Relaxed crystal structures

LiCdBi (Pnma), relaxed in r2SCAN+D4:
{"group": "Pnma", "cell": {"a": 7.615, "b": 4.615, "c": 8.65}, "sites": [["Li", "4c", 0.06, 0.25, 0.6836], ["Cd", "4c", 0.1264, 0.25, 0.0547], ["Bi", "4c", 0.7296, 0.25, 0.118]]}

LiCdBi (Pnma), relaxed in r2SCAN+D4:
{"group": "Pnma", "cell": {"a": 9.768, "b": 4.846, "c": 6.743}, "sites": [["Li", "4c", 0.639, 0.25, -0.0035], ["Cd", "4c", 0.1598, 0.25, 0.0151], ["Bi", "4c", 0.8968, 0.25, 0.7541]]}

LiHgBi (Pnma), relaxed in r2SCAN+D4:
{"group": "Pnma", "cell": {"a": 9.944, "b": 4.862, "c": 6.558}, "sites": [["Li", "4c", 0.651, 0.25, -0.0014], ["Hg", "4c", 0.2027, 0.25, 0.0499], ["Bi", "4c", 0.9128, 0.25, 0.7632]]}

Li2AuBi (Pnma), relaxed in r2SCAN+D4:
{"group": "Pnma", "cell": {"a": 10.246, "b": 4.822, "c": 6.139}, "sites": [["Li", "4c", 0.6723, 0.25, -0.0235], ["Li", "4c", 0.9202, 0.25, 0.2011], ["Au", "4c", 0.1874, 0.25, 0.0625], ["Bi", "4c", 0.9092, 0.25, 0.7231]]}

Li2AgBi (Pnma), relaxed in r2SCAN+D4:
{"group": "Pnma", "cell": {"a": 10.333, "b": 4.884, "c": 6.112}, "sites": [["Li", "4c", 0.6648, 0.25, -0.0128], ["Li", "4c", 0.9251, 0.25, 0.2237], ["Ag", "4c", 0.1775, 0.25, 0.0309], ["Bi", "4c", 0.907, 0.25, 0.7388]]}

Li2HgCdBi2 (P21/m), relaxed in r2SCAN+D4:
{"group": "P2_1/m", "cell": {"a": 9.899, "b": 4.87, "c": 6.625, "beta": 90.34}, "sites": [["Li", "2e", 0.6465, 0.25, -0.0037], ["Li", "2e", 0.1431, 0.25, 0.5011], ["Cd", "2e", 0.1786, 0.25, 0.0195], ["Hg", "2e", 0.6981, 0.25, 0.4478], ["Bi", "2e", 0.9058, 0.25, 0.7651], ["Bi", "2e", 0.4077, 0.25, 0.7419]]}

LiBiPo2 (R-3m), relaxed in r2SCAN+rVV10:
{"group": "R-3m", "cell": {"a": 4.482, "c": 21.55}, "sites": [["Li", "3a", 0, 0, 0], ["Bi", "3b", 0, 0, 0.5], ["Po", "6c", 0, 0, 0.2556]]}

Li3GaBi2 (Ibam), relaxed in r2SCAN+rVV10:
{"group": "Ibam", "cell": {"a": 6.636, "b": 13.155, "c": 6.658}, "sites": [["Ga", "4a", 0, 0, 0.25], ["Li", "4b", 0.5, 0, 0.25], ["Li", "8g", 0, 0.2484, 0.25], ["Bi", "8j", 0.2383, 0.1218, 0]]}

Bi2PoTe2 (R-3m), relaxed in r2SCAN+D4:
{"group": "R-3m", "cell": {"a": 4.435, "c": 31.843}, "sites": [["Po", "3a", 0, 0, 0], ["Bi", "6c", 0, 0, 0.3999], ["Te", "6c", 0, 0, 0.2135]]}

LiCdBi (F-43m), relaxed in r2SCAN+D4:
{"group": "F-43m", "cell": {"a": 6.828}, "sites": [["Li", "4a", 0, 0, 0], ["Cd", "4b", 0.5, 0.5, 0.5], ["Bi", "4c", 0.25, 0.25, 0.25]]}

LiCdBi (P63mc), relaxed in r2SCAN+D4:
{"group": "P6_3mc", "cell": {"a": 4.79, "c": 7.859}, "sites": [["Li", "2a", 0, 0, 0.19], ["Cd", "2b", "1/3", "2/3", -0.0354], ["Bi", "2b", "1/3", "2/3", 0.3386]]}
